Relaxed structures: amorphous SiO2/HfO2 with an oxide layer of 50% Tc and 50% Y

Each slab has the added oxide between SiO2 below and HfO2 above. Learned potentials melted, quenched and relaxed it. DFT then relaxed only its middle, for up to 12 steps.

A slab (Hf24O116Si24Tc4Y4), relaxed in r2SCAN:
172
Lattice="10.5 0 0 0 10.5 0 0 0 31" pbc="T T F"
O 1.002 2.716 5.339
O 2.104 0.169 5.402
O 2.278 7.878 5.361
O 9.487 4.816 5.457
O 1.642 5.239 5.468
O 3.65 2.209 5.604
O 10.461 9.365 5.664
Si 0.465 4.179 5.881
Si 1.547 9.244 5.943
Si 2.14 1.703 5.954
O 4.192 6.049 6.046
O 9.032 7.354 6.047
O 7.857 9.764 6.01
O 6.905 5.936 6.105
Si 2.596 6.413 6.066
O 5.622 3.816 6.203
Si 8.516 5.862 6.318
O 6.033 1.217 6.376
Si 9.152 8.893 6.476
Si 4.952 2.414 6.552
Si 5.515 5.344 6.719
Si 6.982 0.121 7.078
O 0.287 3.91 7.472
O 1.738 9.137 7.546
O 2.01 1.713 7.59
O 2.138 6.531 7.621
O 8.753 5.523 7.882
O 6.092 9.52 7.908
O 8.085 0.843 8.062
O 4.447 2.524 8.103
O 9.304 9.105 8.111
O 5.449 5.414 8.355
Si 2.284 7.912 8.443
O 3.814 0.083 8.47
Si 3.244 1.565 8.632
Si 9.769 4.477 8.572
O 3.886 8.082 8.692
Si 4.805 9.402 8.879
Si 8.949 10.376 9.079
O 8.855 3.362 9.317
O 0.179 5.201 9.676
O 1.319 7.86 9.711
O 10.28 0.385 9.909
Si 5.391 5.213 9.97
O 2.909 1.802 10.173
O 7.896 10.142 10.302
O 4.051 4.38 10.434
O 5.226 9.538 10.412
O 6.769 4.519 10.513
Si 8.103 3.611 10.742
O 5.191 6.637 10.751
O 7.616 2.176 11.32
Si 0.174 5.12 11.284
Si 1.225 7.812 11.314
Si 0.123 0.192 11.525
Si 7.79 0.584 11.632
O 9.27 4.346 11.673
O 1.611 4.481 11.717
Si 2.875 1.49 11.765
O 0.224 6.645 11.835
O 2.754 7.587 11.751
O 0.632 9.199 11.84
Si 3.229 4.343 11.855
O 1.307 1.172 12.038
Si 4.242 7.023 12.025
Si 5.123 9.789 11.995
O 3.84 0.27 12.237
O 9.241 0.43 12.359
O 6.5 0.039 12.461
O 3.401 2.852 12.504
O 3.919 5.559 12.742
O 4.965 8.326 12.713
O 10.052 2.642 13.926
O 7.262 6.772 14.143
O 7.372 2.833 14.64
Tc 8.999 2.831 15.21
O 4.942 7.317 15.431
Tc 6.485 6.705 15.63
O 2.705 9.366 15.571
O 9.397 4.351 15.998
O 3.636 1.417 16.141
O 3.62 4.692 16.119
O 6.404 5.049 16.124
O 9.282 1.56 16.332
Y 5.332 2.986 16.256
O 7.394 7.679 16.812
Tc 3.086 10.402 16.831
O 6.813 1.914 17.174
O 1.871 6.197 17.671
Tc 3.18 5.025 17.751
O 4.37 9.739 17.756
O 1.72 0.059 17.86
Y 10.472 4.836 17.919
O 1.959 3.738 18.061
O 4.591 3.478 18.198
O 4.491 6.183 18.244
O 9.363 9.979 18.169
Hf 8.098 1.242 18.404
Hf 8.141 8.45 18.575
O 9.419 3.019 18.732
O 9.45 6.667 18.705
O 6.959 10.056 18.749
Y 0.308 10.099 19.844
O 6.613 1.857 19.971
O 3.413 4.876 19.975
O 6.609 7.781 19.966
Y 5.144 10.049 20.011
O 3.938 1.331 20.115
O 1.268 1.51 20.24
Hf 4.833 3.126 20.161
O 0.527 4.849 20.228
O 6.153 4.821 20.243
O 1.262 8.158 20.192
O 3.939 8.261 20.189
Hf 4.825 6.49 20.334
O 9.12 1.032 20.538
O 9.095 8.616 20.545
Hf 10.306 2.835 20.553
Hf 10.312 6.814 20.564
Hf 7.529 1.508 21.707
O 8.702 3.29 21.714
Hf 2.245 4.815 21.716
O 8.687 6.352 21.704
Hf 7.515 8.122 21.735
Hf 2.599 1.276 21.755
O 3.518 3.174 21.829
Hf 7.366 4.799 21.804
Hf 2.564 8.383 21.767
O 3.508 6.467 21.934
O 6.691 10.061 21.941
O 3.694 10.072 21.979
O 1.121 10.062 22.141
O 6.195 3.048 22.232
O 6.169 6.593 22.219
O 0.985 3.138 22.257
O 0.982 6.546 22.251
O 2.169 1.327 23.872
O 7.416 1.323 23.86
O 2.172 4.824 23.878
O 7.419 4.83 23.862
O 2.169 8.319 23.872
O 7.418 8.321 23.866
O 4.889 1.315 24.06
O 10.145 1.325 24.061
O 4.895 4.818 24.069
O 10.146 4.822 24.066
O 4.893 8.316 24.066
O 10.144 8.323 24.06
Hf 6.006 3.067 24.344
Hf 6.007 10.068 24.349
Hf 0.763 3.073 24.36
Hf 0.763 6.573 24.357
Hf 6.012 6.568 24.354
Hf 0.761 10.072 24.351
Hf 8.672 1.322 25.445
Hf 8.673 4.822 25.449
Hf 8.676 8.322 25.448
Hf 3.425 1.314 25.457
Hf 3.428 4.815 25.462
Hf 3.425 8.314 25.457
O 2.133 3.067 25.835
O 7.381 3.074 25.811
O 2.133 6.574 25.834
O 7.383 6.573 25.828
O 2.134 10.072 25.823
O 7.381 10.078 25.818
O 4.577 3.062 25.879
O 9.821 3.071 25.881
O 4.577 6.564 25.884
O 9.822 6.574 25.875
O 4.576 10.064 25.882
O 9.822 10.072 25.874

A slab (Hf24O116Si24Tc4Y4), relaxed in r2SCAN:
172
Lattice="10.5 0 0 0 10.5 0 0 0 31" pbc="T T F"
O 3.56 4.599 5.275
O 1.228 3.155 5.478
O 6.222 5.467 5.529
O 5.62 2.829 5.601
O 1.014 5.761 5.628
O 0.452 0.403 5.872
Si 5.069 4.354 5.921
Si 2.032 4.522 5.926
O 8.871 6.285 5.942
O 6.392 0.08 5.986
O 6.923 8.059 6.05
O 0.21 8.219 6.132
Si 7.275 6.494 6.284
Si 0.953 1.858 6.439
Si 10.4 6.647 6.429
Si 6.131 1.59 6.553
Si 10.399 9.663 6.805
Si 7.186 9.444 6.865
O 2.431 1.623 7.048
O 8.786 9.761 6.975
O 7.603 1.926 7.112
O 10.278 2.245 7.493
O 4.848 4.446 7.528
O 2.263 4.556 7.538
O 5.017 1.381 7.706
O 8.531 4.134 7.868
O 7.056 6.276 7.875
Si 8.781 2.547 8
O 0.083 6.417 8.039
Si 3.51 1.493 8.24
O 0.661 9.747 8.25
O 6.623 9.384 8.4
Si 3.548 4.322 8.497
Si 7.683 5.137 8.806
O 3.064 0.186 9.049
O 3.448 2.837 9.145
O 8.477 2.074 9.45
Si 1.429 0.066 9.455
Si 10.395 5.66 9.487
O 1.045 1.646 9.651
O 6.593 4.393 9.731
O 3.646 5.408 9.669
O 0.158 4.048 9.799
O 8.789 5.797 9.794
Si 6.886 9.348 10.103
O 0.787 6.468 10.491
Si 0.475 2.718 10.689
O 7.735 0.106 10.784
O 7.583 7.997 10.826
O 5.435 9.406 10.813
O 0.81 9.927 10.762
Si 8.259 1.647 10.955
Si 4.101 5.565 11.193
Si 6.583 4.145 11.333
O 5.012 6.875 11.404
O 3.01 8.516 11.412
O 9.726 2.052 11.565
O 7.162 2.66 11.65
O 5.001 4.302 11.747
Y 1.012 8.126 11.687
Si 4.526 8.426 11.726
O 1.613 3.14 11.808
O 7.375 5.377 12.038
O 2.77 5.594 12.13
Si 7.767 6.965 12.097
O 9.37 6.969 12.538
Si 1.872 4.401 12.749
O 0.461 4.919 13.314
O 4.754 8.602 13.362
O 7.053 7.505 13.471
Si 10.132 6.223 13.802
O 1.744 9.795 13.751
O 2.883 3.993 14.036
O 0.909 7.325 13.96
O 5.808 3.478 14.272
O 4.923 6.117 14.319
Si 5.691 7.704 14.323
Tc 4.52 4.429 14.704
O 3.84 1.705 15.073
O 9.286 6.049 15.09
Tc 1.411 8.765 15.052
O 8.786 0.595 15.622
O 10.411 8.891 15.834
O 5.774 8.08 15.853
O 2.654 7.976 15.956
O 1.982 10.416 16.231
Tc 2.866 1.418 16.425
O 4.386 4.321 16.356
O 1.787 2.697 16.589
Y 9.109 6.593 17.171
O 8.195 8.822 17.214
Tc 8.806 10.457 17.169
O 3.888 1.365 17.816
O 0.719 6.704 17.789
O 10.363 0.185 17.909
O 7.026 6.405 17.862
O 4.09 6.574 18.044
Hf 5.672 7.87 17.957
O 7.642 0.837 18.083
O 3.912 9.163 18.104
Hf 2.375 7.665 18.211
O 9.043 4.907 18.506
O 6.068 9.416 19.46
O 1.695 9.03 19.577
Hf 4.08 10.487 19.604
Hf 7.585 5.607 19.793
Y 0.194 5.518 19.887
O 5.852 6.967 19.948
O 9.077 7.061 19.866
O 2.264 1.084 19.979
O 5.612 1.338 20.012
O 9.272 1.543 20.029
O 2.263 6.57 19.974
O 9.105 9.581 19.992
Y 4.225 5.536 20.103
Hf 0.38 0.085 20.203
Hf 7.498 0.346 20.268
O 6.122 4.256 20.325
O 0.778 3.65 20.865
O 3.716 3.734 21.125
O 8.811 4.583 21.07
O 3.918 9.206 21.164
Hf 2.258 2.438 21.5
Hf 5.527 2.709 21.468
Hf 9.429 2.829 21.514
Hf 2.111 7.997 21.476
Hf 5.757 8.191 21.526
Hf 9.131 8.164 21.514
O 0.472 9.286 21.748
O 7.35 9.468 21.783
O 7.45 1.784 21.867
O 0.425 6.758 21.918
O 0.475 1.375 21.991
O 3.995 1.401 22.046
O 4.008 6.787 21.975
O 7.435 6.85 21.951
O 2.204 2.673 23.624
O 5.707 2.676 23.621
O 9.198 2.679 23.625
O 2.22 7.922 23.617
O 5.714 7.926 23.617
O 9.206 7.927 23.623
O 2.209 0.147 23.813
O 9.211 0.149 23.815
O 5.713 0.15 23.812
O 2.212 5.395 23.816
O 5.713 5.397 23.819
O 9.212 5.401 23.827
Hf 0.46 1.263 24.106
Hf 3.961 1.264 24.101
Hf 7.461 1.268 24.104
Hf 0.465 6.51 24.106
Hf 3.964 6.513 24.103
Hf 7.461 6.516 24.109
Hf 2.21 3.927 25.209
Hf 5.709 3.927 25.209
Hf 9.208 3.928 25.213
Hf 2.215 9.175 25.202
Hf 5.713 9.178 25.201
Hf 9.212 9.18 25.207
O 0.454 2.631 25.579
O 3.959 2.633 25.576
O 7.454 2.635 25.582
O 0.464 5.073 25.639
O 3.958 5.076 25.634
O 7.459 5.078 25.639
O 0.469 7.881 25.573
O 3.968 7.884 25.575
O 7.458 7.886 25.581
O 0.462 10.322 25.632
O 3.962 10.326 25.627
O 7.464 10.328 25.629

A slab (Hf24O116Si24Tc4Y4), relaxed in r2SCAN:
172
Lattice="10.5 0 0 0 10.5 0 0 0 31" pbc="T T F"
O 8.038 7.598 5.404
O 9.515 9.741 5.427
O 1.297 8.131 5.49
O 1.614 5.299 5.607
O 1.598 0.231 5.654
O 8.597 4.931 5.79
O 2.584 2.646 5.904
O 6.602 9.758 5.883
Si 8.099 9.102 6.034
Si 0.568 9.525 5.987
Si 1.216 6.733 6.33
O 4.185 0.449 6.365
O 0.085 3.268 6.402
Si 1.607 3.85 6.412
Si 8.619 6.443 6.368
Si 2.69 1.112 6.487
O 10.165 6.702 6.77
Si 9.147 3.828 6.865
O 7.977 2.748 7.031
Si 5.559 10.349 7.023
O 8.351 9.051 7.646
O 0.426 9.484 7.613
O 7.773 6.522 7.741
O 2.138 6.81 7.665
O 6.371 1.012 7.77
O 2.039 4.202 7.93
O 2.243 1.185 8.056
O 9.152 0.88 8.231
Si 7.746 1.691 8.227
O 5.19 9.317 8.255
O 9.245 4.48 8.374
Si 9.56 9.828 8.401
Si 2.451 5.575 8.678
Si 8.066 5.465 8.921
O 4.051 5.562 8.924
O 6.657 4.666 9
Si 2.271 0.896 9.665
O 7.5 2.125 9.798
Si 5.308 5.038 9.778
O 9.588 9.15 9.838
Si 4.902 9.681 9.82
O 1.495 5.747 9.927
O 3.51 10.451 9.952
O 2.516 2.403 10.324
O 6.075 0.088 10.413
O 0.983 0.215 10.424
O 4.8 3.651 10.384
O 8.582 5.959 10.409
O 4.727 8.383 10.767
O 5.827 6.099 10.89
O 1.353 8.198 11.007
Si 0.227 9.359 10.958
Si 6.902 1.298 11.085
Si 1.464 6.607 11.268
O 3.046 2.22 11.688
Si 5.686 7.49 11.706
Si 4.505 3.035 11.821
Si 9.119 5.743 11.942
O 7.01 8.399 11.95
O 2.837 6.252 12.009
O 5.801 2.081 12.119
O 0.209 6.056 12.076
O 7.967 0.821 12.158
O 9.805 9.168 12.291
O 8.813 4.436 12.775
Si 8.387 8.536 12.845
O 4.449 4.282 12.868
Si 3.874 5.775 13.118
O 5.022 6.946 13.122
O 8.616 6.91 13.059
O 1.917 10.495 13.272
Y 7.273 1.051 14.208
O 3.722 2.034 14.173
O 8.084 9.304 14.232
O 3.007 5.625 14.506
O 2.656 8.231 14.71
Tc 1.821 9.771 14.771
Y 9.023 5.166 14.853
O 7.776 3.016 15.067
O 0.176 9.631 15.245
O 5.385 0.702 15.424
Tc 4.034 2.111 15.828
O 5.268 3.471 15.926
O 9.52 7.152 15.853
O 2.591 0.27 15.972
Tc 3.026 6.591 16.087
Hf 8.698 8.951 16.249
O 7.832 0.451 16.345
O 2.564 2.947 16.339
Si 6.904 3.555 16.321
O 7.323 5.126 16.32
O 4.662 6.854 16.297
O 0.077 4.887 16.437
O 6.809 8.55 16.666
O 1.704 7.581 17.004
O 2.71 5.257 17.141
Hf 5.741 10.24 17.21
O 4.385 1.478 17.634
O 4.294 9.055 17.595
O 10.163 2.284 17.716
O 7.175 2.816 17.718
Hf 1.081 3.599 17.67
Y 6.675 6.662 17.714
Hf 10.451 6.537 17.755
O 9.473 9.882 17.877
Hf 8.519 1.311 18.106
O 8.744 7.363 18.301
Y 2.461 9.354 18.515
O 5.11 5.408 18.635
O 6.532 0.272 18.961
O 0.549 4.989 19.045
O 2.435 3.17 19.169
O 0.621 7.843 19.359
O 0.887 0.169 19.479
O 6.201 7.665 19.675
Hf 4.182 2.078 19.785
Hf 9.814 9.421 19.813
O 3.396 0.332 20.011
O 8.749 0.785 20.094
Hf 4.462 6.441 20.097
O 3.159 7.991 20.093
Hf 6.924 0.304 20.99
Hf 1.568 4.029 20.963
O 2.899 5.585 21.009
O 8.369 6.441 21.024
O 5.71 1.916 21.118
Hf 1.549 7.314 21.134
O 8.249 9.005 21.072
Hf 1.734 0.805 21.177
Tc 7.095 7.459 21.267
O 3.023 2.467 21.398
O 0.468 2.341 21.513
O 0.45 5.721 21.609
O 5.722 6.11 21.614
O 5.838 9.21 21.646
O 0.655 9.256 21.569
O 1.682 0.533 23.228
O 6.932 0.533 23.232
O 1.679 4.033 23.23
O 6.932 4.033 23.234
O 1.682 7.533 23.227
O 6.934 7.532 23.233
O 4.404 0.533 23.425
O 9.653 0.533 23.421
O 4.402 4.031 23.424
O 9.652 4.034 23.425
O 4.406 7.532 23.424
O 9.653 7.534 23.424
Hf 0.268 2.284 23.712
Hf 5.519 2.283 23.717
Hf 0.267 5.784 23.711
Hf 5.519 5.781 23.715
Hf 0.269 9.283 23.709
Hf 5.52 9.283 23.714
Hf 2.932 0.531 24.814
Hf 8.185 0.531 24.816
Hf 2.931 4.03 24.815
Hf 8.182 4.032 24.818
Hf 2.932 7.532 24.811
Hf 8.183 7.533 24.817
O 1.637 2.285 25.186
O 4.079 2.282 25.241
O 6.888 2.285 25.192
O 9.33 2.281 25.238
O 1.636 5.787 25.185
O 4.077 5.781 25.237
O 6.886 5.784 25.191
O 9.329 5.783 25.239
O 1.637 9.286 25.184
O 4.079 9.281 25.237
O 6.888 9.285 25.19
O 9.331 9.283 25.237

A slab (Hf24O116Si24Tc4Y4), relaxed in r2SCAN:
172
Lattice="10.5 0 0 0 10.5 0 0 0 31" pbc="T T F"
O 3.55 8.438 5.338
O 6.117 7.909 5.4
O 0.806 8.001 5.532
O 8.722 7.001 5.571
O 2.307 5.9 5.779
O 5.354 0.035 5.997
O 6.654 5.325 6.04
Si 2.321 7.546 5.96
Si 4.986 8.916 6.025
Si 7.18 6.887 6.13
O 6.625 2.439 6.402
Si 10.06 7.42 6.437
Si 6.469 0.862 6.922
O 7.717 10.283 6.866
O 0.992 3.598 6.973
Si 6.401 3.985 6.983
Si 1.484 5.181 7.028
O 0.138 6.085 7.197
O 9.618 8.591 7.488
O 4.889 4.062 7.553
O 7.299 7.582 7.616
O 2.421 7.739 7.575
O 4.834 8.659 7.631
Si 8.091 9.01 7.853
O 7.447 4.266 8.182
Si 1.266 2.675 8.308
O 2.571 5.163 8.254
O 0.709 1.144 8.421
Si 3.432 8.661 8.425
O 2.777 10.134 8.418
O 6.251 1.048 8.547
O 2.889 2.609 8.499
Si 3.678 4.028 8.619
Si 1.583 0.144 9.304
O 7.673 9.51 9.326
O 0.663 3.405 9.588
Si 7.308 4.115 9.782
Si 6.87 0.328 9.881
O 3.796 8.216 9.932
O 3.944 4.432 10.154
O 8.706 3.67 10.287
O 6.152 3.078 10.405
O 6.461 5.404 10.379
O 1.407 10.099 10.709
O 5.554 0.106 10.777
O 7.975 1.016 10.826
Si 10.192 3.535 10.894
Si 5.301 4.364 10.993
O 8.431 7.513 11.217
Si 4.127 8.112 11.541
O 10.188 2.07 11.64
O 10.443 4.888 11.646
O 5.66 7.646 11.835
Si 9.091 0.946 12.006
O 9.694 9.918 12.089
Si 4.832 0.478 12.189
O 2.924 7.309 12.209
O 3.858 1.743 12.251
Si 7.179 7.234 12.273
O 3.926 9.59 12.313
Si 9.253 8.35 12.406
O 5.027 4.589 12.556
O 2.073 3.595 12.765
Y 1.517 5.632 12.76
O 7.273 5.763 12.935
O 0.158 7.735 12.872
Y 1.616 9.471 12.914
O 5.933 0.633 13.348
Si 2.684 2.256 13.389
O 7.899 8.28 13.363
O 1.733 0.941 13.533
O 8.483 1.157 13.482
O 6.942 3.154 13.498
Si 6.317 4.633 13.588
Si 7.029 1.62 14.029
O 3.297 2.61 14.848
O 0.265 5.45 14.763
O 2.794 5.82 14.814
O 2.728 8.59 14.947
O 6.053 5.029 15.094
O 0.255 9.287 15.494
O 6.917 1.533 15.628
O 6.421 9.297 15.72
O 9.622 3.15 15.826
Tc 3.039 7.157 15.831
Tc 10.481 4.605 16.216
O 4.288 0.573 16.307
O 4.684 7.15 16.264
Y 3.192 2.566 16.928
Tc 5.681 10.247 16.885
Hf 5.817 5.31 17.018
O 1.404 4.135 17.107
Tc 0.274 9.934 17.056
O 1.571 0.526 17.202
O 9.503 5.557 17.173
O 2.026 7.063 17.234
O 9.3 0.285 17.283
Y 8.17 2.218 17.271
O 4.233 4.341 17.371
O 7.048 3.957 17.906
O 5.097 9.156 18.03
O 6.637 0.782 18.06
O 6.406 6.812 18.153
O 0.269 8.669 18.247
O 3.039 2.544 19.373
O 0.222 2.692 19.372
Hf 1.569 7.369 19.55
O 2.691 8.977 19.483
O 8.209 2.154 19.598
O 0.397 5.63 19.564
O 2.91 5.801 19.615
O 8.252 5.742 19.775
O 7.731 9.235 19.841
Hf 1.589 4.013 19.911
Hf 7.121 3.993 19.97
Hf 6.85 7.299 19.96
Hf 6.845 0.642 20.128
O 5.789 5.359 20.512
O 4.986 0.189 20.551
O 5.838 2.521 20.588
O 0.058 7.727 20.91
O 5.123 7.763 20.915
O 10.426 0.349 20.992
Hf 3.932 2.065 21.067
Hf 9.741 2.226 21.064
Hf 3.68 9.258 21.119
Hf 9.624 5.764 21.198
Hf 4.047 5.919 21.224
Hf 9.301 9.281 21.249
O 0.358 3.989 21.547
O 8.282 3.942 21.629
O 3.082 3.984 21.587
O 2.784 0.518 21.732
O 7.989 0.52 21.739
O 2.657 7.443 21.661
O 8.129 7.412 21.719
O 4.032 2.238 23.335
O 9.281 2.236 23.334
O 4.033 5.727 23.334
O 9.281 5.733 23.333
O 4.035 9.228 23.329
O 9.288 9.23 23.333
O 1.502 2.231 23.525
O 6.753 2.233 23.528
O 1.503 5.73 23.525
O 6.754 5.731 23.53
O 1.508 9.231 23.532
O 6.758 9.229 23.522
Hf 2.619 0.482 23.814
Hf 7.871 0.483 23.81
Hf 2.622 3.982 23.816
Hf 7.871 3.982 23.816
Hf 2.622 7.48 23.812
Hf 7.874 7.48 23.816
Hf 0.033 2.231 24.919
Hf 5.284 2.231 24.921
Hf 0.036 5.73 24.919
Hf 5.285 5.729 24.922
Hf 0.035 9.23 24.921
Hf 5.287 9.228 24.914
O 1.178 0.482 25.343
O 3.988 0.483 25.285
O 6.429 0.478 25.335
O 9.236 0.485 25.287
O 1.183 3.978 25.342
O 3.989 3.988 25.295
O 6.433 3.978 25.346
O 9.24 3.988 25.292
O 1.184 7.478 25.342
O 3.991 7.481 25.284
O 6.434 7.482 25.342
O 9.242 7.483 25.291

A slab (Hf24O116Si24Tc4Y4), relaxed in r2SCAN:
172
Lattice="10.5 0 0 0 10.5 0 0 0 31" pbc="T T F"
O 10.174 3.996 5.396
O 0.719 6.55 5.464
O 10.313 9.225 5.557
O 7.575 3.194 5.698
O 9.475 1.37 5.787
O 2.319 4.42 5.774
O 6.128 1.006 5.874
O 4.923 3.544 6.048
Si 0.816 5 6.028
Si 9.132 2.937 6.104
Si 0.765 8.012 6.167
O 2.261 8.677 6.228
O 4.152 6.164 6.316
Si 10.264 0.127 6.441
Si 6.217 2.586 6.375
Si 3.755 4.588 6.547
O 5.412 8.695 6.45
O 3.888 0.28 6.627
O 1.303 0.606 6.657
Si 5.433 10.312 6.768
Si 2.505 10.096 7.03
Si 4.936 7.294 7.193
O 0.504 5.069 7.626
O 6.242 6.45 7.64
O 9.269 3.171 7.709
O 0.287 7.834 7.712
O 9.679 10.195 7.904
O 6.409 2.52 8
O 3.454 4.271 8.111
O 8.171 8.088 8.061
O 6.099 10.469 8.251
Si 9.75 4.507 8.493
O 4.032 7.667 8.497
Si 9.619 8.668 8.462
O 8.523 5.543 8.62
Si 7.463 6.754 8.633
O 2.544 9.824 8.622
Si 6.594 1.3 9.061
Si 3.239 8.658 9.533
Si 3.255 4.008 9.675
O 8.033 1.313 9.774
O 2.099 2.864 9.774
O 10.251 4.12 9.964
O 9.77 8.64 10.045
O 6.89 7.03 10.102
O 5.479 1.187 10.223
O 4.66 3.553 10.324
O 2.043 7.923 10.36
Si 0.742 3.03 10.649
O 0.011 1.602 10.721
O 2.795 5.173 10.728
O 4.235 9.225 10.691
Si 8.949 1.357 11.123
Si 4.86 2.243 11.245
Si 9.463 8.923 11.6
Si 7.008 7.054 11.714
O 8.885 10.409 11.845
Si 1.684 7.844 11.946
O 8.564 2.532 12.134
O 1.117 3.681 12.1
O 8.341 7.901 12.124
O 3.651 1.88 12.227
Si 2.07 4.99 12.185
O 7.173 5.595 12.305
O 5.654 7.712 12.311
O 0.402 8.765 12.339
Si 4.479 8.829 12.268
O 6.014 2.391 12.374
O 1.231 6.349 12.388
O 3.027 8.229 12.772
Y 7.308 3.838 13.287
O 4.889 9.974 13.307
O 3.045 4.847 13.484
Y 4.794 1.422 14.056
O 5.351 3.841 14.43
O 8.221 9.246 14.497
O 7.249 1.366 14.569
Si 3.794 4.124 14.703
O 8.894 4.645 14.867
O 3.175 2.636 15.126
Tc 7.88 0.048 15.468
O 3.587 4.788 16.197
O 9.294 0.563 16.326
Tc 9.153 4.825 16.538
O 6.658 10.106 16.634
O 5.271 1.856 16.773
O 0.286 5.316 16.758
O 3.102 0.392 16.855
O 7.826 5.763 17.141
Hf 3.456 2.734 17.206
O 9.048 3.259 17.216
O 2.69 8.163 17.344
O 5.876 7.408 17.396
O 8.781 8.119 17.373
O 1.349 2.79 17.743
Y 3.964 6.132 17.858
O 0.886 10.112 17.924
Tc 2.575 9.732 18
Tc 7.4 7.646 18.191
Hf 5.877 0.782 18.34
Y 9.903 1.371 18.359
O 4.021 4.106 18.638
O 4.355 9.652 18.821
Hf 0.866 4.421 18.907
O 4.166 1.677 19.02
O 7.586 1.777 18.962
O 2.101 5.981 19.03
O 7.089 9.243 19.031
O 9.741 5.636 19.052
O 9.87 2.994 19.935
O 7.448 6.699 19.852
O 9.551 10.193 19.946
O 4.481 6.597 20.011
O 2.217 9.936 19.95
O 2.049 3.155 20.198
O 5.952 0.491 20.536
Hf 4.107 3.101 20.478
Hf 7.783 2.947 20.714
O 6.017 3.832 20.692
Hf 9.601 6.366 20.834
O 0.743 7.665 20.923
Hf 4.211 9.979 20.89
Hf 2.467 6.468 20.979
Hf 7.63 9.924 20.977
Hf 0.514 9.706 21.146
O 0.735 5.108 21.152
Hf 5.943 6.613 21.25
O 5.957 8.533 21.381
O 3.656 1.287 21.629
Hf 0.688 2.964 21.555
O 8.598 4.706 21.602
O 8.797 8.268 21.614
O 0.622 1.075 21.75
O 8.315 1.266 21.657
O 3.519 4.809 21.656
O 3.336 8.234 21.66
O 2.039 2.989 23.223
O 7.29 2.991 23.228
O 2.031 6.475 23.226
O 7.281 6.475 23.228
O 2.038 9.979 23.225
O 7.29 9.978 23.226
O 4.564 2.984 23.42
O 9.813 2.98 23.418
O 4.557 6.483 23.427
O 9.807 6.477 23.422
O 4.56 9.98 23.421
O 9.814 9.975 23.414
Hf 3.449 1.233 23.709
Hf 8.7 1.227 23.708
Hf 3.443 4.731 23.713
Hf 8.69 4.727 23.713
Hf 3.443 8.23 23.713
Hf 8.695 8.226 23.71
Hf 0.781 2.98 24.806
Hf 6.032 2.983 24.81
Hf 0.776 6.475 24.81
Hf 6.027 6.48 24.813
Hf 0.78 9.976 24.805
Hf 6.03 9.98 24.808
O 2.071 1.232 25.174
O 4.883 1.231 25.236
O 7.323 1.232 25.174
O 10.133 1.226 25.233
O 2.067 4.729 25.184
O 4.876 4.731 25.242
O 7.317 4.731 25.189
O 10.126 4.727 25.239
O 2.068 8.228 25.181
O 4.879 8.235 25.243
O 7.32 8.228 25.179
O 10.129 8.228 25.238
